Relaxed surfaces of Pr5Si4 (P6/mmm)

Miller indices refer to the conventional cell with roughly a = 11.0 Å, c = 4.4 Å. A slab's termination, or an adsorbate's site, needn't be the most stable one. Unless it was free, the lattice is the bulk crystal's, which may come from another functional.

A (10-10) slab (20 Pr and 16 Si atoms, net moment 3.2 μB), relaxed in r2SCAN:
36
Lattice="4.446 0 0 0 11.05 0 0 0 34.6992" pbc="T T F"
Pr 2.223 7.967 7.937
Pr 0 10.898 8.709
Si 2.223 5.604 9.717
Si 2.223 1.146 10.385
Pr 0 3.47 10.39
Si 2.223 9.784 10.425
Pr 0 7.589 10.676
Pr 0 0.032 12.512
Si 2.223 2.413 12.454
Si 2.223 8.682 12.605
Pr 2.223 5.518 12.694
Pr 0 3.448 14.468
Si 2.223 1.269 14.578
Pr 0 7.704 14.615
Si 2.223 9.922 14.638
Si 2.223 5.597 15.827
Pr 0 0.071 16.471
Pr 2.223 2.834 17.304
Pr 2.223 8.359 17.395
Pr 0 5.596 18.229
Si 2.223 0.072 18.872
Pr 0 2.179 20.085
Si 2.223 4.397 20.061
Si 2.223 6.794 20.121
Pr 0 8.973 20.231
Pr 2.223 11.043 22.005
Si 2.223 3.157 22.094
Pr 0 5.557 22.187
Si 2.223 7.938 22.245
Pr 0 2.064 24.024
Si 2.223 4.259 24.274
Si 2.223 6.671 24.315
Pr 0 8.995 24.309
Si 2.223 0.079 24.983
Pr 0 5.373 25.99
Pr 2.223 2.442 26.762

A (10-10) slab (20 Pr and 16 Si atoms, net moment 4.4 μB), relaxed in r2SCAN with the first 18 atoms held:
36
Lattice="4.446 0 0 0 11.05 0 0 0 33.8686" pbc="T T F"
Pr 0 0 12.565
Si 2.223 2.399 12.565
Pr 2.223 5.525 12.565
Si 2.223 8.651 12.565
Pr 0 3.424 14.542
Pr 0 7.626 14.542
Si 2.223 1.199 14.642
Si 2.223 9.851 14.642
Si 2.223 5.525 15.755
Pr 0 0 16.519
Pr 2.223 2.763 17.35
Pr 2.223 8.288 17.35
Pr 0 5.525 18.18
Si 2.223 0 18.945
Si 2.223 4.326 20.057
Si 2.223 6.724 20.057
Pr 0 2.101 20.157
Pr 0 8.949 20.157
Pr 2.223 2.983 7.91
Pr 2.223 8.067 7.91
Pr 0 0 8.691
Si 2.223 5.525 9.489
Si 2.223 1.22 10.432
Si 2.223 9.83 10.432
Pr 0 3.432 10.595
Pr 0 7.618 10.595
Pr 2.223 0 22.046
Si 2.223 3.109 22.149
Si 2.223 7.941 22.149
Pr 0 5.525 22.158
Si 2.223 4.334 24.226
Si 2.223 6.716 24.226
Pr 0 2.068 24.287
Pr 0 8.982 24.287
Si 2.223 0 24.899
Pr 0 5.525 25.854

A (11-20) slab (20 Pr and 16 Si atoms, net moment 2.7 μB), relaxed in r2SCAN with the first 12 atoms held:
36
Lattice="4.446 0 0 0 19.1392 0 0 0 27.9339" pbc="T T F"
Si 2.223 2.077 12.404
Si 2.223 17.062 12.404
Pr 0 7.593 13.305
Pr 0 11.547 13.305
Si 2.223 0 13.603
Pr 2.223 4.785 13.967
Pr 2.223 14.354 13.967
Si 2.223 9.57 14.331
Pr 0 1.977 14.629
Pr 0 17.162 14.629
Si 2.223 7.492 15.53
Si 2.223 11.647 15.53
Pr 0 1.801 7.993
Pr 0 17.338 7.993
Si 2.223 0 8.81
Si 2.223 2.092 9.986
Si 2.223 17.047 9.986
Pr 0 4.12 11.057
Pr 0 15.02 11.057
Pr 0 0 11.231
Pr 2.223 9.57 11.159
Si 2.223 6.39 11.485
Si 2.223 12.749 11.485
Si 2.223 3.19 16.649
Si 2.223 15.949 16.649
Pr 0 5.599 16.745
Pr 0 9.57 16.722
Pr 0 13.54 16.745
Pr 2.223 0 16.754
Si 2.223 7.448 17.941
Si 2.223 11.691 17.941
Si 2.223 9.57 19.145
Pr 2.223 4.629 19.273
Pr 2.223 14.511 19.273
Pr 0 7.61 19.984
Pr 0 11.53 19.984

A (0001) slab (30 Pr and 24 Si atoms, net moment 5.6 μB), relaxed in r2SCAN with the first 18 atoms held:
54
Lattice="11.05 0 0 -5.525 9.5696 0 0 0 26.675" pbc="T T F"
Si 2.399 0 12.226
Pr 5.525 0 12.226
Si 8.651 0 12.226
Si -1.199 2.077 12.226
Si 1.199 2.077 12.226
Si 5.525 3.19 12.226
Pr -2.763 4.785 12.226
Pr 2.763 4.785 12.226
Si 0 6.38 12.226
Si -4.326 7.492 12.226
Si 4.326 7.492 12.226
Pr 0 0 14.449
Pr 3.424 1.977 14.449
Pr 7.626 1.977 14.449
Pr 0 3.954 14.449
Pr 5.525 5.615 14.449
Pr -2.101 7.593 14.449
Pr 2.101 7.593 14.449
Pr 5.525 0 7.344
Pr -2.763 4.785 7.344
Pr 2.763 4.785 7.344
Si 2.341 0 7.877
Si 8.709 0 7.877
Si -1.171 2.028 7.877
Si 1.171 2.028 7.877
Si 5.525 3.19 7.908
Si 0 6.38 7.908
Si -4.354 7.542 7.877
Si 4.354 7.542 7.877
Pr 3.478 2.008 9.944
Pr 7.572 2.008 9.944
Pr 0 4.016 9.944
Pr 5.525 5.553 9.944
Pr -2.047 7.561 9.944
Pr 2.047 7.561 9.944
Pr 0 0 10.019
Pr 5.525 0 16.507
Pr -2.763 4.785 16.507
Pr 2.763 4.785 16.507
Si 2.424 0 16.641
Si 8.626 0 16.641
Si -1.212 2.099 16.641
Si 1.212 2.099 16.641
Si -4.313 7.471 16.641
Si 4.313 7.471 16.641
Si 5.525 3.19 16.784
Si 0 6.38 16.784
Pr 0 0 18.615
Pr 3.482 2.01 18.692
Pr 7.568 2.01 18.692
Pr 0 4.02 18.692
Pr 5.525 5.549 18.692
Pr -2.043 7.559 18.692
Pr 2.043 7.559 18.692

A (21-31) slab (40 Pr and 32 Si atoms, net moment 4.2 μB), relaxed in r2SCAN with the first 33 atoms held:
72
Lattice="11.9109 0 0 -1.8065 14.068 0 0 0 26.174" pbc="T T F"
Si 4.149 11.898 10.912
Pr 6.927 13.66 10.893
Si 3.602 5.62 10.955
Si 0.136 13.838 11.195
Pr 3.319 8.736 11.287
Pr 1.66 3.023 11.38
Pr 7.615 3.023 11.38
Pr 6.712 10.057 11.38
Pr 10.104 11.378 11.472
Si 1.377 6.276 11.564
Si 11.628 0.427 11.804
Si 9.275 8.217 11.847
Pr 6.496 6.455 11.867
Pr 4.836 0.742 11.959
Si 4.715 3.879 12.173
Pr 1.586 11.569 12.782
Si 0.264 5.191 13.392
Pr 0.142 8.329 13.606
Si 7.615 0.853 13.718
Pr 10.394 2.615 13.698
Si 5.262 8.643 13.761
Si 3.602 2.794 14.001
Pr 4.979 11.76 14.093
Pr 3.319 6.047 14.185
Pr 9.275 6.047 14.185
Pr 8.371 13.081 14.185
Pr 1.66 0.334 14.278
Si 3.036 9.3 14.37
Si 1.377 3.45 14.61
Pr 8.156 9.478 14.672
Si -0.977 11.24 14.653
Pr 6.496 3.765 14.765
Si 6.374 6.902 14.979
Si 7.03 13.39 7.896
Pr 8.86 2.443 8.048
Pr 5.236 10.749 8.233
Si 1.986 2.618 8.257
Si 2.72 8.765 8.29
Pr 5.975 0.016 8.421
Pr 5.125 6.988 8.489
Si 10.406 10.889 8.473
Pr 0.02 0.045 8.647
Pr 1.699 5.633 8.571
Si -0.254 3.18 8.732
Pr 8.549 8.362 8.853
Si 8.179 11.543 8.97
Pr 4.771 3.471 9.119
Si 7.556 5.145 9.141
Pr 1.419 11.751 9.15
Si 3.059 0.802 9.323
Pr 0.038 8.635 9.669
Si 10.51 2.197 10.606
Pr 10.413 5.333 10.689
Pr 5.027 0.563 16.107
Si 1.938 8.277 16.256
Pr 0.226 5.619 16.449
Pr 1.785 11.41 16.404
Si 9.247 3.86 16.565
Si 6.909 11.596 16.564
Pr 8.388 0.645 16.655
Si 5.294 5.864 16.893
Pr 4.965 9.031 16.938
Pr 3.243 3.455 16.989
Pr -0.103 2.073 17.09
Si 4.686 12.226 17.119
Pr -0.963 9.096 17.17
Si 2.278 0.297 17.274
Si 3.026 6.448 17.316
Pr 9.875 12.417 17.35
Pr 8.133 6.816 17.48
Si 8.064 9.815 17.684
Pr 6.882 3.632 18.246

A (21-31) slab (80 Pr and 64 Si atoms, net moment 8.5 μB), relaxed in r2SCAN:
144
Lattice="14.1835 0 0 3.0341 23.6278 0 0 0 26.7831" pbc="T T F"
Pr 2.848 3.19 7.914
Si 11.061 5.159 8.544
Si 12.642 16.969 8.554
Pr 14.05 4.881 8.731
Pr 15.716 16.558 8.676
Pr 8.719 7.302 8.833
Pr 10.238 19.074 8.83
Si 7.081 10.008 8.903
Si 15.248 11.52 8.885
Si 8.606 21.824 8.903
Si 16.804 23.366 8.884
Pr 12.15 7.927 8.955
Pr 13.686 19.734 9.04
Si 8.246 2.14 9.073
Pr 5.023 7.896 9.068
Si 9.743 13.952 9.091
Pr 6.541 19.646 9.112
Pr 4.083 11.418 9.158
Pr 5.605 23.186 9.197
Si 0.434 1.926 9.269
Pr 11.437 2.019 9.251
Si 1.898 13.677 9.329
Pr 12.945 13.816 9.262
Pr 7.488 16.109 9.41
Pr 6.005 4.319 9.529
Si 2.924 5.562 9.607
Si 10.661 16.079 9.623
Si 9.131 4.27 9.656
Pr 1.56 8.658 9.735
Pr 10.202 10.937 9.746
Pr 11.709 22.774 9.746
Si 4.363 17.516 9.774
Pr 3.072 20.478 9.777
Si 13.306 10.684 9.93
Si 14.831 22.531 9.906
Pr 5.667 0.962 10.051
Pr 7.29 12.705 10.273
Si 13.751 3.137 11.205
Pr 4.202 14.639 11.247
Si 15.258 14.945 11.215
Pr 2.684 2.792 11.381
Si 10.058 8.222 11.449
Si 11.577 20.038 11.445
Pr 11.396 5.272 11.57
Si 3.87 9.511 11.563
Pr 12.917 17.074 11.565
Si 5.394 21.31 11.591
Si 10.906 0.12 11.785
Si 12.41 11.922 11.794
Pr 6.976 9.404 11.924
Pr 8.522 21.239 11.904
Pr 7.783 5.948 12.014
Pr 15.682 11.801 12.012
Pr 9.333 17.744 12.016
Pr 16.434 17.703 12.033
Pr 17.207 23.619 12.03
Pr 8.69 2.355 12.105
Pr 0.777 5.903 12.06
Si 4.795 11.674 12.125
Pr 10.22 14.188 12.104
Si 6.319 23.468 12.16
Si 7.19 15.368 12.348
Si 11.833 2.262 12.363
Si 5.684 3.555 12.434
Si 13.346 14.064 12.38
Pr 4.304 6.579 12.469
Pr 5.81 18.379 12.481
Pr 13.01 8.935 12.586
Pr 14.547 20.782 12.587
Si 1.96 8.68 12.782
Si 3.486 20.472 12.838
Pr 9.982 10.814 13.384
Pr 11.54 22.597 13.399
Si 3.852 12.939 13.945
Si 2.345 1.102 14.001
Pr 5.478 0.848 14.197
Pr 6.975 12.629 14.196
Pr 14.184 3.203 14.314
Si 12.804 6.228 14.349
Pr 15.712 15.032 14.302
Si 6.655 7.521 14.42
Si 14.332 18.043 14.435
Si 8.176 19.346 14.403
Si 15.203 9.943 14.623
Pr 3.527 3.88 14.723
Pr 9.798 7.428 14.678
Pr 5.088 15.708 14.75
Pr 11.302 19.223 14.679
Si 16.727 21.736 14.658
Pr 10.705 3.835 14.769
Pr 4.315 9.792 14.753
Pr 12.189 15.666 14.767
Pr 5.84 21.609 14.771
Pr 11.512 0.379 14.86
Pr 13 12.172 14.879
Si 7.582 9.663 14.998
Si 9.112 21.489 14.989
Si 0.435 0.272 15.22
Pr 7.092 4.511 15.213
Si 1.944 12.101 15.192
Pr 8.605 16.336 15.218
Si 8.43 1.56 15.334
Si 9.945 13.372 15.338
Pr 1.62 6.991 15.402
Pr 3.137 18.772 15.536
Si 4.737 6.646 15.578
Si 6.264 18.465 15.568
Pr 14.232 20.706 16.51
Pr 12.821 8.821 16.732
Si 6.691 10.879 16.877
Si 8.216 22.726 16.853
Pr 2.745 1.125 17.048
Pr 9.813 10.637 17.037
Pr 4.266 12.933 17.006
Si 2.976 15.895 17.009
Pr 11.32 22.473 17.037
Si 9.357 5.513 17.127
Si 1.38 4.22 17.176
Si 10.861 17.332 17.16
Pr 12.483 5.463 17.254
Pr 14.034 17.301 17.373
Pr 7.05 7.764 17.532
Si 3.871 7.857 17.514
Pr 8.577 19.594 17.522
Si 5.441 19.733 17.454
Pr 1.733 10.225 17.586
Pr 3.256 21.992 17.625
Pr 13.465 1.886 17.715
Si 10.242 7.643 17.71
Pr 7.836 13.676 17.743
Pr 14.981 13.764 17.672
Si 11.779 19.459 17.693
Pr 6.338 1.855 17.828
Si 4.718 10.045 17.899
Si 12.916 11.586 17.88
Si 6.274 21.891 17.898
Si 14.441 23.402 17.88
Pr 9.769 2.481 17.95
Pr 11.284 14.336 17.953
Pr 4.438 4.902 18.052
Pr 5.806 16.853 18.107
Si 7.427 4.623 18.239
Si 8.88 16.442 18.229
Pr 1.457 6.593 18.869
